Relaxed structures from a DFT study of W on Si's site paired with one Si vacancy in W5Si3 (I4/mcm)

They can include metastable forms and reference structures, such as a clean host or a free molecule. Learned potentials proposed many of the starting structures, and made any amorphous part.

A periodic cell (Si46W81), relaxed in r2SCAN:
127
Lattice="9.6182 -9.6182 0 -9.6182 -9.6182 0 9.6182 0 -9.881" pbc="T T T"
Si 8.014 -16.038 -9.859
W 12.28 -15.152 -9.862
Si 6.429 -11.234 -9.874
W 2.149 -10.345 -9.877
W 7.464 -8.897 -9.851
Si 12.818 -8.004 -9.865
W 10.352 -7.473 -9.87
Si 8.02 -6.438 -9.86
Si 11.242 -3.189 -9.862
W 8.894 -2.149 -9.876
Si 3.186 -8.017 -9.801
W 5.554 -6.982 -9.799
W 6.965 -4.064 -9.812
Si 4.801 -14.426 -8.675
W 9.637 -14.417 -8.645
Si -0.01 -9.616 -8.647
W 4.801 -9.645 -8.639
Si 9.622 -9.618 -8.647
W 14.477 -9.601 -8.644
Si 4.806 -4.818 -8.638
W 9.619 -4.805 -8.649
W 6.984 -15.089 -7.495
Si 8.015 -12.777 -7.452
W 13.697 -6.969 -7.531
W 7.441 -0.715 -7.463
W 8.897 -17.092 -7.398
W 2.672 -13.709 -7.441
W 12.278 -13.691 -7.404
W 5.52 -12.29 -7.412
W 0.73 -11.767 -7.407
W 10.362 -11.764 -7.425
Si 3.19 -11.241 -7.359
Si 12.83 -11.226 -7.442
W 7.471 -10.338 -7.401
W 2.135 -8.891 -7.401
W 11.776 -8.903 -7.419
Si 6.417 -8.014 -7.406
W 8.893 -7.465 -7.398
W 4.061 -6.966 -7.387
Si 1.597 -6.418 -7.396
Si 11.233 -6.434 -7.426
W 6.969 -5.543 -7.394
Si 8.007 -3.187 -7.4
W 5.532 -2.672 -7.401
Si 6.414 -17.537 -7.117
Si 4.86 -14.526 -6.216
W 9.586 -14.424 -6.175
Si -0.016 -9.63 -6.179
W 4.796 -9.613 -6.172
Si 9.634 -9.602 -6.185
W 14.419 -9.636 -6.171
Si 4.801 -4.823 -6.17
W 9.632 -4.799 -6.18
W 2.641 -15.131 -5.019
W 6.956 -13.552 -5.003
W 8.935 -11.725 -4.954
W 11.793 -10.293 -4.951
W -2.185 -9.007 -4.95
Si 6.406 -1.665 -4.955
Si 3.399 -17.518 -4.928
W 7.588 -16.056 -4.937
Si 1.635 -12.798 -4.936
Si 11.229 -12.803 -4.944
W 4.117 -12.327 -4.909
W -0.746 -11.778 -4.942
Si 6.419 -11.166 -4.937
W 2.14 -10.342 -4.936
W 7.487 -8.865 -4.941
Si 3.153 -7.996 -4.938
W 0.64 -7.455 -4.929
W 10.426 -7.477 -4.947
W 5.53 -6.973 -4.939
Si 8.031 -6.426 -4.94
W 2.63 -5.531 -4.942
W 6.964 -4.106 -4.94
W 4.071 -2.676 -4.947
W 5.034 -14.931 -3.769
W 0.006 -14.417 -3.71
W -4.821 -9.678 -3.697
Si -0.019 -9.636 -3.7
W 4.787 -9.609 -3.702
Si 9.625 -9.608 -3.709
W -0.03 -4.806 -3.724
Si 4.8 -4.823 -3.711
Si -3.266 -7.805 -2.944
W 2.126 -18.547 -2.467
Si 1.582 -16.048 -2.475
W 2.688 -13.764 -2.517
Si -1.615 -12.788 -2.474
Si 8.023 -12.733 -2.512
W -4.084 -12.291 -2.471
W 5.522 -12.315 -2.531
W 0.725 -11.772 -2.475
Si 3.187 -11.265 -2.495
W 7.451 -10.318 -2.474
W 2.137 -8.893 -2.476
Si 6.406 -8 -2.47
W -0.769 -7.499 -2.488
W 8.881 -7.474 -2.489
W 4.06 -6.964 -2.474
Si 1.579 -6.428 -2.478
W 6.971 -5.531 -2.476
W 2.659 -4.083 -2.473
W 0.738 -2.148 -2.463
W -2.199 -10.291 -2.415
Si 3.209 -1.614 -2.421
W 3.993 -16.675 -2.265
W -2.504 -5.405 -2.307
Si 4.829 -14.458 -1.242
W -0.009 -14.425 -1.235
W -4.749 -9.571 -1.227
Si -0.008 -9.618 -1.231
W 4.79 -9.629 -1.235
Si 9.601 -9.62 -1.229
W 0.009 -4.787 -1.242
Si 4.805 -4.817 -1.246
W 0.726 -17.088 -0.022
W -2.659 -13.683 -0.04
Si 1.632 -12.816 -0.041
W -5.529 -12.272 -0.019
W 4.101 -12.292 -0.011
W -0.714 -11.767 -0.004
Si 6.426 -11.232 -0.047
W 2.159 -10.347 -0.007
W 7.454 -8.876 -0.005
W 5.555 -6.966 -0.047
W 2.646 -5.542 -0.031

A periodic cell (Si46W81), relaxed in r2SCAN:
127
Lattice="9.6182 -9.6182 0 -9.6182 -9.6182 0 9.6182 0 -9.881" pbc="T T T"
Si 8.012 -16.035 -9.868
W 12.272 -15.155 -9.866
W 13.7 -12.266 -9.856
Si 16.052 -11.219 -9.867
Si 3.194 -8.008 -9.867
Si 12.815 -8.001 -9.879
W 10.356 -7.474 -9.867
W 5.549 -6.967 -9.858
Si 8.024 -6.423 -9.86
Si 11.241 -3.188 -9.862
W 8.901 -2.15 -9.877
W 6.971 -4.069 -9.835
Si 4.818 -14.431 -8.661
W 9.635 -14.422 -8.644
Si -0.007 -9.609 -8.646
W 4.806 -9.618 -8.648
Si 9.619 -9.62 -8.649
W 14.439 -9.608 -8.646
Si 4.808 -4.811 -8.634
W 9.629 -4.808 -8.645
Si 8.012 -12.797 -7.458
Si 6.447 -17.613 -7.364
W 8.91 -17.066 -7.409
W 6.993 -15.135 -7.441
W 2.664 -13.704 -7.426
W 12.264 -13.705 -7.402
W 5.535 -12.269 -7.444
W 0.728 -11.761 -7.407
W 10.345 -11.78 -7.412
Si 3.19 -11.232 -7.418
Si 12.808 -11.237 -7.432
W 7.468 -10.337 -7.415
W 2.146 -8.892 -7.419
W 11.769 -8.896 -7.412
Si 6.425 -8.006 -7.411
W 8.89 -7.468 -7.409
W 4.081 -6.964 -7.399
W 13.712 -6.967 -7.448
Si 1.621 -6.426 -7.417
Si 11.236 -6.429 -7.406
W 6.965 -5.542 -7.397
Si 8.01 -3.191 -7.402
W 5.539 -2.655 -7.398
W 7.471 -0.724 -7.413
W 9.552 -14.507 -6.166
Si 4.844 -14.441 -6.214
Si -0.009 -9.594 -6.178
W 4.807 -9.612 -6.181
Si 9.623 -9.617 -6.184
W 14.405 -9.638 -6.183
Si 4.809 -4.809 -6.176
W 9.62 -4.802 -6.176
W 5.467 -16.689 -5.002
W 2.636 -15.133 -4.964
W 7.086 -13.733 -5.021
W 4.101 -12.251 -4.973
W 8.901 -11.755 -4.952
Si 6.422 -11.255 -4.953
W -2.165 -8.886 -4.952
Si 1.623 -12.799 -4.941
W -0.727 -11.756 -4.941
Si -3.2 -11.222 -4.941
W 11.766 -10.366 -4.943
W 2.128 -10.324 -4.948
W 7.467 -8.906 -4.941
Si 3.165 -8.006 -4.942
Si 12.781 -8.01 -4.94
W 10.339 -7.471 -4.947
W 0.654 -7.399 -4.945
W 5.529 -6.965 -4.943
Si 8.001 -6.424 -4.942
W 2.658 -5.544 -4.942
W 6.962 -4.071 -4.944
Si 1.571 -3.242 -4.941
W 4.059 -2.669 -4.945
W 4.942 -14.462 -3.725
W -0.007 -14.425 -3.706
W -4.835 -9.642 -3.705
Si -0.01 -9.591 -3.713
W 4.805 -9.614 -3.709
Si 9.621 -9.619 -3.706
W -0.077 -4.878 -3.721
Si 4.81 -4.809 -3.708
Si -3.179 -7.982 -2.56
W 2.142 -18.524 -2.47
Si 1.621 -16.053 -2.476
Si -1.614 -12.806 -2.475
Si 7.998 -12.795 -2.451
W -4.084 -12.275 -2.479
W 0.716 -11.757 -2.472
Si 3.175 -11.241 -2.487
W -2.153 -10.328 -2.475
W 7.471 -10.343 -2.469
W 2.148 -8.896 -2.469
Si 6.423 -8.007 -2.471
W 8.891 -7.469 -2.474
W -0.71 -7.449 -2.477
W 4.084 -6.961 -2.477
Si 1.62 -6.424 -2.475
W 6.96 -5.536 -2.476
W 2.65 -4.088 -2.476
W 0.717 -2.163 -2.478
W 4.104 -16.625 -2.408
W 2.628 -13.722 -2.448
W 5.504 -12.217 -2.392
W -2.574 -5.503 -2.371
Si 3.189 -1.621 -2.446
W -0.004 -14.434 -1.233
Si 4.815 -14.426 -1.206
W -4.79 -9.613 -1.235
Si -0.007 -9.606 -1.238
W 4.797 -9.612 -1.236
Si 9.614 -9.622 -1.234
W 0.024 -4.798 -1.234
Si 4.808 -4.81 -1.242
W 0.731 -17.092 -0.017
W -2.657 -13.69 -0.028
Si 1.615 -12.807 -0.024
W -5.534 -12.272 -0.013
W -0.723 -11.767 -0.005
Si -3.19 -11.227 -0.004
W -7.471 -10.344 0
W 2.148 -10.342 -0.003
W -2.149 -8.885 -0.002
W 7.468 -8.88 -0.002
W 5.547 -6.963 -0.016
W 2.657 -5.535 -0.012

A periodic cell (Si46W81), relaxed in r2SCAN:
127
Lattice="9.6182 -9.6182 0 -9.6182 -9.6182 0 9.6182 0 -9.881" pbc="T T T"
W 12.276 -15.162 -9.879
W 13.701 -12.27 -9.867
Si 6.421 -11.234 -9.851
W 2.167 -10.355 -9.873
W 10.362 -7.46 -9.858
W 5.537 -6.957 -9.862
W 12.283 -5.537 -9.88
W 6.973 -4.071 -9.854
Si 11.241 -3.2 -9.854
Si 7.997 -16.049 -9.831
Si 12.812 -8.001 -9.815
Si 0.013 -9.618 -8.659
W 4.791 -9.609 -8.661
W 14.439 -9.638 -8.65
Si 4.806 -4.811 -8.654
W 9.61 -14.426 -8.638
Si 9.617 -9.622 -8.65
W 9.634 -4.844 -8.642
Si 4.81 -14.425 -8.535
Si 6.476 -17.625 -7.477
W 7.48 -0.751 -7.455
W 8.916 -17.099 -7.391
W 6.951 -15.1 -7.396
W 2.674 -13.716 -7.409
W 12.279 -13.704 -7.418
Si 7.994 -12.796 -7.404
W 5.51 -12.294 -7.382
W 0.731 -11.778 -7.418
W 10.343 -11.77 -7.417
Si 3.198 -11.245 -7.387
Si 12.814 -11.238 -7.417
W 7.45 -10.333 -7.41
W 2.155 -8.887 -7.426
W 11.773 -8.918 -7.39
Si 6.419 -8 -7.43
W 8.895 -7.458 -7.446
W 4.076 -6.966 -7.422
W 13.789 -6.976 -7.41
Si 1.61 -6.418 -7.418
W 6.963 -5.539 -7.421
Si 8.009 -3.208 -7.427
W 5.533 -2.676 -7.414
Si 11.296 -6.446 -7.281
W 9.625 -14.418 -6.168
W 14.484 -9.667 -6.189
Si 0.002 -9.637 -6.186
W 4.794 -9.6 -6.188
Si 9.603 -9.615 -6.185
Si 4.805 -4.825 -6.179
W 9.619 -4.813 -6.176
Si 5.482 -16.886 -5.138
W 3.121 -17.432 -4.959
W 6.935 -13.583 -4.967
Si 1.59 -12.739 -4.951
W 4.111 -12.334 -4.983
Si 6.402 -11.184 -4.952
W 11.769 -10.359 -4.952
W 0.714 -7.477 -4.953
W 7.781 -16.078 -4.926
W 2.622 -14.934 -4.943
Si 11.235 -12.805 -4.936
W -0.743 -11.781 -4.942
W 8.898 -11.754 -4.949
W 2.159 -10.329 -4.949
W -2.174 -9.022 -4.949
W 7.464 -8.864 -4.944
Si 3.175 -7.991 -4.94
W 10.227 -7.453 -4.945
W 5.506 -6.973 -4.943
Si 7.968 -6.41 -4.931
W 2.648 -5.521 -4.939
W 6.957 -4.122 -4.94
W 4.093 -2.677 -4.946
Si 6.427 -1.688 -4.925
Si 4.86 -14.43 -3.777
W 0.005 -14.422 -3.699
W -4.771 -9.64 -3.716
Si 0 -9.634 -3.704
W 4.794 -9.607 -3.708
Si 9.609 -9.618 -3.706
W 0.005 -4.802 -3.705
Si 4.805 -4.824 -3.696
Si 1.666 -16.065 -2.593
W 2.152 -18.535 -2.509
W 4.178 -16.542 -2.522
Si 8.004 -12.781 -2.495
W -4.088 -12.289 -2.466
W 0.723 -11.771 -2.465
Si 3.184 -11.228 -2.511
W 7.465 -10.327 -2.481
W 2.147 -8.878 -2.468
Si -3.144 -7.975 -2.524
Si 6.42 -8.002 -2.464
W -0.697 -7.475 -2.502
W 4.075 -6.964 -2.463
Si 1.613 -6.412 -2.453
W 6.957 -5.539 -2.459
W 2.665 -4.079 -2.466
W 0.737 -2.15 -2.465
Si 3.207 -1.609 -2.465
W 2.663 -13.694 -2.424
Si -1.616 -12.824 -2.444
W 5.508 -12.254 -2.45
W -2.147 -10.361 -2.43
W 8.894 -7.457 -2.439
W -2.678 -5.451 -2.444
W -4.786 -9.606 -1.253
W 0.009 -14.459 -1.235
Si 4.802 -14.405 -1.242
Si 0.003 -9.61 -1.23
W 4.789 -9.609 -1.236
Si 9.63 -9.622 -1.24
W 0 -4.799 -1.238
Si 4.805 -4.81 -1.201
Si -6.421 -7.997 -0.092
Si -1.615 -6.427 -0.055
W 0.74 -17.081 -0.026
W -2.661 -13.704 -0.004
Si 1.61 -12.817 -0.014
W -5.525 -12.275 -0.011
W -0.734 -11.774 0
Si 6.429 -11.23 -0.031
W 2.153 -10.352 -0.02
W -2.156 -8.883 -0.011
W 7.474 -8.888 -0.008
W 5.532 -6.961 -0.027
W -0.72 -2.155 -0.005

A periodic cell (Si46W81), relaxed in r2SCAN:
127
Lattice="9.6182 -9.6182 0 -9.6182 -9.6182 0 9.6182 0 -9.881" pbc="T T T"
Si 8.011 -16.045 -9.87
Si 6.435 -11.237 -9.856
W 2.138 -10.35 -9.864
W 7.466 -8.897 -9.879
Si 12.821 -8.005 -9.852
W 10.356 -7.471 -9.868
Si 11.239 -3.192 -9.867
W 8.892 -2.145 -9.873
Si 3.19 -8.026 -9.845
W 5.552 -6.982 -9.826
Si 8.024 -6.436 -9.844
W 6.967 -4.061 -9.82
Si 4.797 -14.425 -8.682
W 9.63 -14.424 -8.646
Si -0.014 -9.611 -8.643
W 4.799 -9.634 -8.636
Si 9.632 -9.612 -8.647
W 14.461 -9.621 -8.647
Si 4.801 -4.82 -8.648
W 9.632 -4.812 -8.646
W 6.97 -15.084 -7.512
Si 8.015 -12.774 -7.461
W 13.723 -6.98 -7.502
W 8.888 -17.09 -7.381
W 2.67 -13.715 -7.435
W 12.268 -13.7 -7.407
W 5.518 -12.273 -7.427
W 0.725 -11.767 -7.404
W 10.352 -11.762 -7.428
Si 3.184 -11.238 -7.372
Si 12.82 -11.24 -7.442
W 7.475 -10.328 -7.408
W 2.129 -8.888 -7.401
W 11.799 -8.912 -7.397
Si 6.418 -8.011 -7.403
W 8.897 -7.466 -7.408
W 4.057 -6.968 -7.397
Si 11.252 -6.45 -7.372
Si 1.593 -6.419 -7.401
W 6.964 -5.546 -7.403
Si 8.004 -3.192 -7.415
W 5.528 -2.671 -7.408
W 7.437 -0.724 -7.443
Si 6.431 -17.574 -7.281
Si 4.854 -14.493 -6.239
W 9.574 -14.433 -6.172
Si -0.033 -9.627 -6.172
W 4.794 -9.609 -6.173
Si 9.653 -9.592 -6.181
W 14.387 -9.633 -6.171
Si 4.797 -4.825 -6.178
W 9.625 -4.797 -6.183
Si 4.979 -17.014 -4.959
W 2.615 -15.114 -5.001
W 6.971 -13.523 -5.021
Si 11.22 -12.794 -4.952
W 8.943 -11.706 -4.95
W 10.393 -7.441 -4.95
W 7.52 -16.048 -4.922
Si 1.628 -12.794 -4.939
W 4.112 -12.3 -4.908
W -0.76 -11.782 -4.942
Si 6.42 -11.152 -4.941
W 2.132 -10.337 -4.942
W 11.824 -10.285 -4.942
W -2.215 -8.979 -4.932
W 7.496 -8.866 -4.944
Si 3.148 -7.991 -4.944
W 0.631 -7.448 -4.934
W 5.53 -6.972 -4.946
Si 8.026 -6.422 -4.943
W 2.623 -5.528 -4.943
W 6.958 -4.102 -4.948
W 4.072 -2.678 -4.942
Si 6.39 -1.652 -4.947
W 5.002 -14.787 -3.792
W 0.006 -14.418 -3.711
W -4.841 -9.639 -3.695
Si -0.022 -9.636 -3.709
W 4.787 -9.597 -3.704
Si 9.648 -9.591 -3.711
W -0.039 -4.803 -3.723
Si 4.798 -4.827 -3.713
W 2.157 -18.543 -2.482
Si 1.63 -16.065 -2.536
W 2.672 -13.743 -2.495
Si -1.609 -12.815 -2.467
Si 8.007 -12.749 -2.501
W -4.084 -12.295 -2.473
W 5.522 -12.271 -2.503
W 0.726 -11.775 -2.48
Si 3.186 -11.252 -2.493
W 7.466 -10.313 -2.477
W 2.136 -8.89 -2.479
Si -3.187 -7.967 -2.548
Si 6.416 -8.001 -2.477
W -0.734 -7.49 -2.503
W 8.898 -7.466 -2.481
W 4.062 -6.963 -2.48
Si 1.588 -6.421 -2.481
W 6.968 -5.539 -2.48
W 2.651 -4.086 -2.478
W 0.719 -2.148 -2.458
Si 3.193 -1.628 -2.454
W -2.171 -10.347 -2.434
W 4.074 -16.679 -2.333
W -2.537 -5.441 -2.301
W 0.008 -14.444 -1.239
Si 4.821 -14.44 -1.249
W -4.79 -9.646 -1.217
Si 0 -9.618 -1.236
W 4.79 -9.616 -1.235
Si 9.618 -9.613 -1.233
W 0.005 -4.79 -1.242
Si 4.8 -4.815 -1.249
Si 6.427 -11.229 -0.055
W 5.551 -6.962 -0.056
W 0.729 -17.088 -0.019
W 2.665 -15.167 -0.004
W -2.651 -13.683 -0.049
Si 1.627 -12.82 -0.03
W -5.534 -12.273 -0.02
W 4.094 -12.282 -0.003
W -0.71 -11.768 -0.009
W 2.157 -10.348 -0.013
W 7.458 -8.885 -0.001
W 2.646 -5.545 -0.024

A periodic cell (Si46W81), relaxed in r2SCAN:
127
Lattice="9.6182 -9.6182 0 -9.6182 -9.6182 0 9.6182 0 -9.881" pbc="T T T"
W 13.7 -12.256 -9.852
W 2.153 -10.358 -9.87
W 7.477 -8.909 -9.854
W 6.974 -4.082 -9.856
Si 11.239 -3.211 -9.865
W 12.274 -15.168 -9.831
Si 6.426 -11.243 -9.829
W 5.561 -6.949 -9.803
Si 4.822 -14.434 -8.653
W 9.63 -14.397 -8.655
Si 0.01 -9.62 -8.659
Si 9.628 -9.614 -8.655
W 14.461 -9.631 -8.659
W 9.646 -4.868 -8.66
W 4.8 -9.626 -8.64
Si 4.804 -4.798 -8.635
W 13.698 -7.057 -7.703
W 7.045 -15.039 -7.545
W 2.679 -13.702 -7.46
W 8.921 -7.437 -7.455
W 7.46 -0.721 -7.46
W 8.919 -17.107 -7.414
W 12.281 -13.672 -7.41
Si 8.013 -12.75 -7.371
W 5.519 -12.296 -7.372
W 0.724 -11.782 -7.418
W 10.357 -11.747 -7.414
Si 3.193 -11.245 -7.392
Si 12.825 -11.205 -7.417
W 7.466 -10.317 -7.403
W 2.143 -8.9 -7.398
W 11.745 -8.892 -7.396
Si 6.427 -7.998 -7.403
W 4.067 -6.969 -7.405
Si 1.604 -6.411 -7.415
W 6.955 -5.533 -7.411
Si 8.015 -3.205 -7.443
W 5.545 -2.662 -7.409
Si 6.444 -17.558 -7.309
Si 11.348 -6.398 -7.056
W 9.629 -14.383 -6.186
Si -0.003 -9.647 -6.186
W 4.801 -9.61 -6.176
Si 9.617 -9.596 -6.183
W 14.424 -9.592 -6.177
Si 4.795 -4.811 -6.174
W 9.599 -4.809 -6.189
W 4.879 -14.892 -6.077
W 3.211 -17.182 -4.983
W 7.734 -16.05 -5.045
W 4.086 -12.333 -4.974
W -2.174 -8.998 -4.957
W 0.698 -7.473 -4.965
Si 7.97 -6.411 -4.958
W 2.631 -5.521 -4.951
Si 6.427 -1.65 -4.955
W 6.916 -13.573 -4.869
Si 1.71 -12.998 -4.944
Si 11.239 -12.763 -4.925
W -0.7 -11.804 -4.948
W 8.914 -11.724 -4.942
Si 6.414 -11.183 -4.942
W 2.136 -10.395 -4.944
W 11.806 -10.238 -4.941
W 7.479 -8.86 -4.942
Si 3.161 -8.014 -4.947
W 10.274 -7.447 -4.937
W 5.51 -6.973 -4.943
W 6.95 -4.095 -4.943
W 4.091 -2.642 -4.944
Si 5.536 -16.846 -4.48
Si 4.652 -14.491 -3.679
W -0.01 -14.444 -3.715
W -4.778 -9.602 -3.705
Si -0.015 -9.637 -3.72
W 4.8 -9.621 -3.712
Si 9.622 -9.598 -3.699
W -0.03 -4.804 -3.726
Si 4.795 -4.811 -3.717
Si 1.712 -16.03 -2.758
W 2.158 -18.506 -2.494
Si -1.604 -12.828 -2.473
W -4.086 -12.283 -2.482
W 5.513 -12.286 -2.472
W 0.717 -11.769 -2.486
Si 3.187 -11.233 -2.508
W 7.474 -10.335 -2.48
W 2.139 -8.894 -2.503
Si 6.427 -8.012 -2.493
W -0.721 -7.474 -2.527
W 4.063 -6.971 -2.498
Si 1.598 -6.417 -2.496
W -2.713 -5.5 -2.472
W 6.956 -5.542 -2.489
W 2.651 -4.071 -2.488
W 0.729 -2.14 -2.479
Si 3.195 -1.604 -2.49
W 2.646 -13.681 -2.367
Si 8 -12.798 -2.441
W -2.155 -10.364 -2.442
W 8.911 -7.445 -2.438
W 4.138 -16.593 -2.302
Si -3.143 -8.017 -2.272
W -0.006 -4.817 -1.254
Si 4.805 -4.812 -1.251
W 0.027 -14.468 -1.246
Si 4.799 -14.397 -1.203
W -4.811 -9.663 -1.229
Si -0.001 -9.608 -1.245
W 4.812 -9.634 -1.248
Si 9.631 -9.612 -1.239
W -2.644 -13.686 -0.059
Si 3.186 -8.028 -0.082
W 5.58 -6.975 -0.105
W 2.662 -5.552 -0.052
W 0.758 -17.079 -0.025
Si -1.585 -16.055 -0.003
Si 1.626 -12.81 -0.033
W -5.535 -12.291 -0.004
W -0.715 -11.768 -0.016
Si 6.437 -11.248 -0.034
W 2.143 -10.348 -0.028
W 7.47 -8.9 -0.01
Si -6.413 -8.017 -0.002
W 0.733 -7.46 0.001
Si -1.613 -6.436 -0.047
W -0.707 -2.159 0
